Relaxed surfaces of Sr2CrO4 (Pna21)

Miller indices refer to the conventional cell with roughly a = 14.2 Å, b = 5.8 Å, c = 10.1 Å. A slab's termination, or an adsorbate's site, needn't be the most stable one. Unless it was free, the lattice is the bulk crystal's, which may come from another functional.

A (100) slab (8 Cr, 32 O and 16 Sr atoms), relaxed in r2SCAN+U with the first 32 atoms held:
56
Lattice="5.8094 0 0 0 10.0139 0 0 0 29.785" pbc="T T F"
Sr 1.108 3.646 10.067
O 4.893 5.266 10.104
Sr 4.194 7.767 10.211
O 2.111 6.005 10.332
O 0.814 1.352 11.196
Sr 4.01 1.391 11.268
O 2.585 9.309 11.286
Cr 4.04 4.924 11.605
O 2.9 3.585 11.827
O 5.805 8.592 11.991
Cr 1.135 9.931 12.212
O 5.49 4.302 12.531
Sr 1.105 6.398 12.549
O 3.718 6.359 12.621
O 5.016 0.998 13.486
Sr 1.289 2.76 13.606
O 1.988 0.259 13.713
Sr 4.013 8.653 13.75
Sr 4.23 5.008 14.772
O 1.625 5.064 14.806
O 5.664 7.21 15.021
Cr 4.505 1.503 15.101
O 3.218 2.676 15.265
O 2.591 7.683 15.63
Cr 1.304 6.51 15.794
O 0.145 2.203 15.875
Sr 1.579 0.001 16.123
O 4.184 0.057 16.089
Sr 1.796 3.646 17.146
O 3.821 5.266 17.183
Sr 4.52 7.767 17.29
O 0.793 6.005 17.41
O 3.782 0.661 6.51
Sr 4.615 8.496 6.935
O 0.992 5.102 7.866
O 3.292 6.853 7.916
Cr 4.175 1.382 8.025
Sr 4.331 4.545 7.953
O 5.646 2.319 8.259
O 0.647 7.949 8.416
Cr 1.647 6.492 8.64
O 2.939 2.293 8.927
Sr 1.29 0.272 9.043
O 4.493 9.918 9.023
O 0.47 9.238 18.237
Sr 4.62 1.101 18.36
O 2.154 1.516 18.408
Cr 4.366 4.873 18.843
O 5.351 3.364 19.051
O 3.108 8.941 19.091
Cr 1.713 9.994 19.281
Sr 1.599 6.782 19.445
O 2.706 4.546 19.56
O 4.968 6.275 19.642
Sr 1.355 2.888 20.474
O 1.097 0.543 20.776

A (100) slab with H2O added as an adsorbate (8 Cr, 2 H, 33 O and 16 Sr atoms), relaxed in r2SCAN+U with the first 16 atoms held:
59
Lattice="5.8094 0 0 0 10.0139 0 0 0 29.785" pbc="T T F"
O 1.097 0.543 6.509
Sr 1.355 2.888 6.812
O 4.968 6.275 7.644
O 2.706 4.546 7.726
Sr 1.599 6.782 7.84
Cr 1.713 9.994 8.005
O 5.351 3.364 8.234
O 3.108 8.941 8.195
Cr 4.366 4.873 8.442
Sr 4.62 1.101 8.925
O 2.154 1.516 8.878
O 0.47 9.238 9.048
O 0.793 6.005 9.876
Sr 4.52 7.767 9.996
Sr 1.796 3.646 10.14
O 3.821 5.266 10.103
Sr 1.638 0.011 11.208
O 4.182 0.042 11.196
O 0.183 2.154 11.38
Cr 1.305 6.5 11.495
O 2.601 7.676 11.658
O 3.218 2.66 12.001
Cr 4.528 1.515 12.16
O 5.668 7.204 12.275
Sr 4.217 5.034 12.466
O 1.641 5.052 12.474
Sr 4.048 8.641 13.54
O 1.992 0.21 13.63
Sr 1.305 2.72 13.69
O 5.001 1.009 13.773
O 5.526 4.302 14.674
Sr 1.162 6.396 14.817
O 3.708 6.353 14.761
Cr 1.154 9.891 15.147
O 5.786 8.577 15.331
O 2.851 3.611 15.428
Cr 4.11 4.818 15.618
Sr 4.027 1.337 16.016
O 0.798 1.35 16.1
O 2.576 9.289 16.089
Sr 4.135 7.646 17.083
O 4.787 5.073 17.211
O 1.874 6.25 17.205
Sr 1.199 3.683 17.361
O 2.979 2.192 18.19
Sr 1.298 0.221 18.336
O 4.559 9.859 18.329
Cr 1.692 6.543 18.945
O 5.677 2.281 19.146
Cr 4.166 1.39 19.203
O 0.748 7.985 19.357
O 3.412 6.827 19.468
Sr 4.496 4.583 19.565
O 1.121 5.019 19.599
Sr 4.519 8.589 20.486
O 3.476 0.73 20.669
H 2.052 3.739 20.721
H 2.881 2.453 21.162
O 2.867 3.436 21.175

A (100) slab with H2O added as an adsorbate (8 Cr, 2 H, 33 O and 16 Sr atoms), relaxed in r2SCAN+U with the first 16 atoms held:
59
Lattice="5.8094 0 0 0 10.0139 0 0 0 29.785" pbc="T T F"
O 3.782 0.661 6.509
Sr 4.615 8.496 6.935
O 0.992 5.102 7.866
O 3.292 6.853 7.916
Cr 4.175 1.382 8.024
Sr 4.331 4.545 7.953
O 5.646 2.319 8.259
O 0.647 7.949 8.416
Cr 1.647 6.492 8.639
O 2.939 2.293 8.926
Sr 1.29 0.272 9.042
O 4.493 9.918 9.022
Sr 1.108 3.646 10.066
O 4.893 5.266 10.103
Sr 4.194 7.767 10.21
O 2.111 6.005 10.331
O 0.784 1.364 11.231
O 2.586 9.356 11.206
Sr 4.026 1.43 11.289
Cr 4.007 4.943 11.617
O 2.852 3.623 11.865
O 5.808 8.572 11.998
Cr 1.164 9.89 12.169
O 5.437 4.287 12.544
Sr 1.085 6.354 12.541
O 3.705 6.379 12.627
O 4.947 1.046 13.551
Sr 1.237 2.74 13.621
O 1.967 0.221 13.687
Sr 4.05 8.661 13.791
Sr 4.164 4.998 14.83
O 1.586 5.05 14.828
O 5.643 7.22 15.038
Cr 4.453 1.522 15.172
O 3.115 2.634 15.334
O 2.646 7.656 15.612
Cr 1.306 6.548 15.77
O 0.106 2.178 15.949
Sr 1.609 0.035 16.069
O 4.135 0.043 16.132
Sr 1.631 3.702 17.206
O 3.833 5.089 17.274
O 0.887 6.117 17.407
Sr 4.511 7.618 17.406
O 0.474 9.217 18.156
Sr 4.605 1.059 18.401
O 2.135 1.504 18.498
Cr 4.277 4.763 18.958
O 5.34 3.324 19.163
O 3.086 8.914 19.195
Cr 1.668 9.934 19.248
O 4.845 6.254 19.643
Sr 1.617 6.726 19.589
O 2.628 4.469 19.658
Sr 1.318 2.778 20.575
O 0.838 0.463 20.698
H 5.309 7.631 21.031
H 0.372 8.926 21.299
O 0.328 7.941 21.439

A (100) slab with H2O added as an adsorbate (8 Cr, 2 H, 33 O and 16 Sr atoms), relaxed in r2SCAN+U with the first 16 atoms held:
59
Lattice="5.8094 0 0 0 10.0139 0 0 0 29.785" pbc="T T F"
O 3.782 0.661 6.509
Sr 4.615 8.496 6.935
O 0.992 5.102 7.866
O 3.292 6.853 7.916
Cr 4.175 1.382 8.024
Sr 4.331 4.545 7.953
O 5.646 2.319 8.259
O 0.647 7.949 8.416
Cr 1.647 6.492 8.639
O 2.939 2.293 8.926
Sr 1.29 0.272 9.042
O 4.493 9.918 9.022
Sr 1.108 3.646 10.066
O 4.893 5.266 10.103
Sr 4.194 7.767 10.21
O 2.111 6.005 10.331
O 0.786 1.355 11.237
O 2.58 9.345 11.213
Sr 4.023 1.419 11.289
Cr 4.004 4.943 11.609
O 2.855 3.622 11.862
O 5.802 8.557 12.009
Cr 1.157 9.879 12.18
O 5.44 4.288 12.532
Sr 1.09 6.354 12.553
O 3.703 6.372 12.631
O 4.927 1.018 13.543
Sr 1.229 2.72 13.605
O 1.954 0.201 13.702
Sr 4.041 8.65 13.807
Sr 4.171 4.972 14.774
O 1.575 5.065 14.845
O 5.63 7.207 15.088
Cr 4.443 1.507 15.168
O 3.12 2.639 15.298
O 2.613 7.676 15.656
Cr 1.298 6.539 15.824
O 0.103 2.213 15.867
Sr 1.589 0.035 16.112
O 4.182 0.03 16.153
Sr 1.593 3.646 17.162
O 3.832 5.177 17.185
Sr 4.517 7.695 17.388
O 0.883 6.11 17.478
O 2.162 1.429 18.25
O 0.478 9.183 18.249
Sr 4.593 0.996 18.506
Cr 4.226 4.674 18.788
O 5.382 3.368 18.972
Cr 1.649 0.057 19.278
O 3.048 8.978 19.321
O 2.663 4.338 19.501
O 4.583 6.303 19.636
Sr 1.746 6.769 19.62
H 5.038 6.078 20.487
O 0.812 0.758 20.624
Sr 1.123 3.133 20.763
O 0.577 5.471 21.47
H 0.406 5.831 22.342

A (100) slab with H2O added as an adsorbate (8 Cr, 2 H, 33 O and 16 Sr atoms), relaxed in r2SCAN+U with the first 16 atoms held:
59
Lattice="5.8094 0 0 0 10.0139 0 0 0 29.785" pbc="T T F"
O 1.097 0.543 6.509
Sr 1.355 2.888 6.812
O 4.968 6.275 7.644
O 2.706 4.546 7.726
Sr 1.599 6.782 7.84
Cr 1.713 9.994 8.005
O 5.351 3.364 8.234
O 3.108 8.941 8.195
Cr 4.366 4.873 8.442
Sr 4.62 1.101 8.925
O 2.154 1.516 8.878
O 0.47 9.238 9.048
O 0.793 6.005 9.876
Sr 4.52 7.767 9.996
Sr 1.796 3.646 10.14
O 3.821 5.266 10.103
Sr 1.641 0.027 11.201
O 4.195 0.052 11.202
O 0.181 2.174 11.398
Cr 1.314 6.507 11.483
O 2.605 7.682 11.663
O 3.215 2.672 12.002
Cr 4.526 1.528 12.173
O 5.676 7.201 12.267
Sr 4.23 5.024 12.476
O 1.635 5.057 12.475
Sr 4.065 8.669 13.541
O 2.004 0.24 13.598
Sr 1.307 2.733 13.707
O 4.989 1.048 13.795
Sr 1.167 6.377 14.701
O 3.753 6.371 14.727
O 5.521 4.286 14.776
Cr 1.219 9.901 15.131
O 0.064 8.572 15.263
O 2.855 3.644 15.466
Cr 4.086 4.881 15.674
O 2.651 9.319 16.047
O 0.871 1.373 16.09
Sr 4.053 1.43 16.062
O 1.891 6.107 17.032
Sr 4.313 7.778 17.056
Sr 1.107 3.659 17.343
O 4.767 5.141 17.276
O 4.614 0.015 18.118
Sr 1.298 0.326 18.322
O 2.934 2.273 18.448
Cr 1.685 6.687 18.65
O 0.534 7.962 18.909
O 5.612 2.4 19.145
O 3.28 7.074 19.247
Cr 4.217 1.31 19.286
Sr 4.072 4.515 19.502
O 1.384 5.078 19.552
H 0.819 5.283 20.341
Sr 4.692 8.247 20.645
O 3.83 0.498 20.748
O 5.23 5.875 21.289
H 5.414 5.501 22.153

A (100) slab (8 Cr, 32 O and 16 Sr atoms), relaxed in r2SCAN+U with the first 16 atoms held:
56
Lattice="5.8094 0 0 0 10.0139 0 0 0 29.785" pbc="T T F"
O 3.782 0.661 6.509
Sr 4.615 8.496 6.935
O 0.992 5.102 7.866
O 3.292 6.853 7.916
Cr 4.175 1.382 8.024
Sr 4.331 4.545 7.953
O 5.646 2.319 8.259
O 0.647 7.949 8.416
Cr 1.647 6.492 8.639
O 2.939 2.293 8.926
Sr 1.29 0.272 9.042
O 4.493 9.918 9.022
Sr 1.108 3.646 10.066
O 4.893 5.266 10.103
Sr 4.194 7.767 10.21
O 2.111 6.005 10.331
O 0.794 1.365 11.233
O 2.591 9.355 11.227
Sr 4.028 1.432 11.278
Cr 4.01 4.942 11.62
O 2.855 3.622 11.861
O 5.807 8.575 11.992
Cr 1.161 9.894 12.18
O 5.44 4.289 12.547
Sr 1.085 6.358 12.532
O 3.706 6.378 12.629
O 4.942 1.05 13.535
Sr 1.241 2.738 13.618
O 1.948 0.214 13.708
Sr 4.044 8.67 13.781
Sr 4.172 5.004 14.839
O 1.591 5.054 14.82
O 5.647 7.236 15.03
Cr 4.454 1.529 15.157
O 3.126 2.651 15.325
O 2.657 7.656 15.609
Cr 1.31 6.558 15.747
O 0.109 2.182 15.936
Sr 1.599 0.019 16.102
O 4.139 0.047 16.115
Sr 1.634 3.712 17.185
O 3.85 5.081 17.3
O 0.896 6.124 17.384
Sr 4.503 7.61 17.415
O 0.447 9.203 18.24
Sr 4.579 1.041 18.371
O 2.104 1.522 18.461
Cr 4.255 4.764 19.002
O 3.082 8.907 19.104
O 5.26 3.284 19.218
Cr 1.686 9.962 19.282
Sr 1.518 6.794 19.53
O 2.579 4.561 19.68
O 4.937 6.211 19.665
Sr 1.32 2.795 20.551
O 1.07 0.442 20.803

A (100) slab with NH3 added as an adsorbate (8 Cr, 3 H, 1 N, 32 O and 16 Sr atoms), relaxed in r2SCAN+U with the first 16 atoms held:
60
Lattice="5.8094 0 0 0 10.0139 0 0 0 29.785" pbc="T T F"
O 3.782 0.661 6.509
Sr 4.615 8.496 6.935
O 0.992 5.102 7.866
O 3.292 6.853 7.916
Cr 4.175 1.382 8.024
Sr 4.331 4.545 7.953
O 5.646 2.319 8.259
O 0.647 7.949 8.416
Cr 1.647 6.492 8.639
O 2.939 2.293 8.926
Sr 1.29 0.272 9.042
O 4.493 9.918 9.022
Sr 1.108 3.646 10.066
O 4.893 5.266 10.103
Sr 4.194 7.767 10.21
O 2.111 6.005 10.331
O 0.795 1.364 11.232
O 2.597 9.356 11.231
Sr 4.031 1.435 11.277
Cr 4.009 4.942 11.621
O 2.854 3.623 11.862
O 5.808 8.577 11.99
Cr 1.165 9.892 12.179
O 5.44 4.29 12.546
Sr 1.084 6.358 12.532
O 3.706 6.379 12.628
O 4.93 1.062 13.535
Sr 1.241 2.74 13.622
O 1.939 0.214 13.714
Sr 4.041 8.673 13.781
Sr 4.17 5.005 14.842
O 1.592 5.055 14.821
O 5.645 7.235 15.024
Cr 4.45 1.533 15.159
O 3.116 2.646 15.339
O 2.654 7.663 15.608
Cr 1.309 6.563 15.744
O 0.102 2.185 15.943
Sr 1.603 0.027 16.111
O 4.142 0.047 16.114
Sr 1.631 3.721 17.197
O 3.852 5.089 17.298
O 0.892 6.134 17.381
Sr 4.504 7.619 17.413
O 0.452 9.213 18.259
Sr 4.586 1.064 18.358
O 2.102 1.521 18.465
Cr 4.251 4.777 19.004
O 3.088 8.918 19.1
O 5.249 3.295 19.228
Cr 1.698 9.974 19.295
Sr 1.51 6.812 19.525
O 2.57 4.589 19.67
O 4.934 6.23 19.662
Sr 1.318 2.84 20.593
O 1.1 0.419 20.843
H 0.854 1.1 22.623
N 0.841 1.972 23.172
H 5.735 2.048 23.601
H 1.501 1.862 23.932

A (100) slab with NH3 added as an adsorbate (8 Cr, 3 H, 1 N, 32 O and 16 Sr atoms), relaxed in r2SCAN+U with the first 16 atoms held:
60
Lattice="5.8094 0 0 0 10.0139 0 0 0 29.785" pbc="T T F"
O 1.097 0.543 6.509
Sr 1.355 2.888 6.812
O 4.968 6.275 7.644
O 2.706 4.546 7.726
Sr 1.599 6.782 7.84
Cr 1.713 9.994 8.005
O 5.351 3.364 8.234
O 3.108 8.941 8.195
Cr 4.366 4.873 8.442
Sr 4.62 1.101 8.925
O 2.154 1.516 8.878
O 0.47 9.238 9.048
O 0.793 6.005 9.876
Sr 4.52 7.767 9.996
Sr 1.796 3.646 10.14
O 3.821 5.266 10.103
Sr 1.64 0.011 11.2
O 4.189 0.044 11.204
O 0.185 2.156 11.395
Cr 1.309 6.502 11.495
O 2.605 7.675 11.657
O 3.218 2.658 12.001
Cr 4.53 1.517 12.172
O 5.672 7.206 12.278
Sr 4.225 5.038 12.454
O 1.646 5.055 12.474
Sr 4.045 8.647 13.541
O 1.969 0.198 13.613
Sr 1.313 2.717 13.692
O 4.98 1.017 13.797
O 5.518 4.296 14.643
O 3.697 6.346 14.758
Sr 1.155 6.387 14.813
Cr 1.155 9.89 15.138
O 5.792 8.574 15.338
O 2.851 3.594 15.461
Cr 4.113 4.806 15.601
Sr 4.048 1.348 16.063
O 0.821 1.353 16.102
O 2.593 9.3 16.068
Sr 4.117 7.629 17.059
O 4.804 5.063 17.183
O 1.875 6.261 17.218
Sr 1.22 3.686 17.398
Sr 1.328 0.225 18.305
O 3.006 2.217 18.34
O 4.543 9.832 18.326
Cr 1.702 6.557 18.962
O 5.729 2.249 19.099
Cr 4.234 1.339 19.275
O 0.858 8.054 19.4
Sr 4.443 4.506 19.514
O 3.435 6.767 19.468
O 1.026 5.085 19.608
Sr 4.593 8.508 20.473
O 3.735 0.694 20.802
H 2.016 3.8 21.023
H 2.953 2.49 21.443
N 2.882 3.511 21.485
H 2.803 3.767 22.461

A (100) slab (8 Cr, 32 O and 16 Sr atoms), relaxed in r2SCAN+U with the first 16 atoms held:
56
Lattice="5.8094 0 0 0 10.0139 0 0 0 29.785" pbc="T T F"
O 1.097 0.543 6.509
Sr 1.355 2.888 6.812
O 4.968 6.275 7.644
O 2.706 4.546 7.726
Sr 1.599 6.782 7.84
Cr 1.713 9.994 8.005
O 5.351 3.364 8.234
O 3.108 8.941 8.195
Cr 4.366 4.873 8.442
Sr 4.62 1.101 8.925
O 2.154 1.516 8.878
O 0.47 9.238 9.048
O 0.793 6.005 9.876
Sr 4.52 7.767 9.996
Sr 1.796 3.646 10.14
O 3.821 5.266 10.103
Sr 1.644 0.012 11.189
O 4.195 0.045 11.206
O 0.187 2.16 11.403
Cr 1.311 6.502 11.496
O 2.607 7.676 11.655
O 3.217 2.658 11.994
Cr 4.53 1.519 12.176
O 5.674 7.203 12.281
Sr 4.231 5.035 12.449
O 1.651 5.055 12.474
Sr 4.044 8.653 13.544
O 1.946 0.183 13.589
Sr 1.321 2.711 13.693
O 4.956 1.03 13.808
O 5.534 4.298 14.65
O 3.699 6.339 14.755
Sr 1.158 6.396 14.81
Cr 1.164 9.882 15.128
O 5.793 8.576 15.346
O 2.869 3.58 15.464
Cr 4.119 4.802 15.594
O 2.612 9.294 16.037
O 0.844 1.349 16.088
Sr 4.067 1.35 16.094
Sr 4.108 7.623 17.06
O 4.802 5.064 17.182
O 1.881 6.266 17.217
Sr 1.223 3.689 17.391
Sr 1.319 0.239 18.291
O 4.497 9.809 18.328
O 2.98 2.231 18.417
O 5.697 2.255 18.981
Cr 1.691 6.556 18.963
Cr 4.237 1.307 19.299
Sr 4.402 4.453 19.439
O 0.882 8.077 19.399
O 3.43 6.717 19.491
O 0.965 5.105 19.582
Sr 4.615 8.474 20.482
O 3.918 0.717 20.866
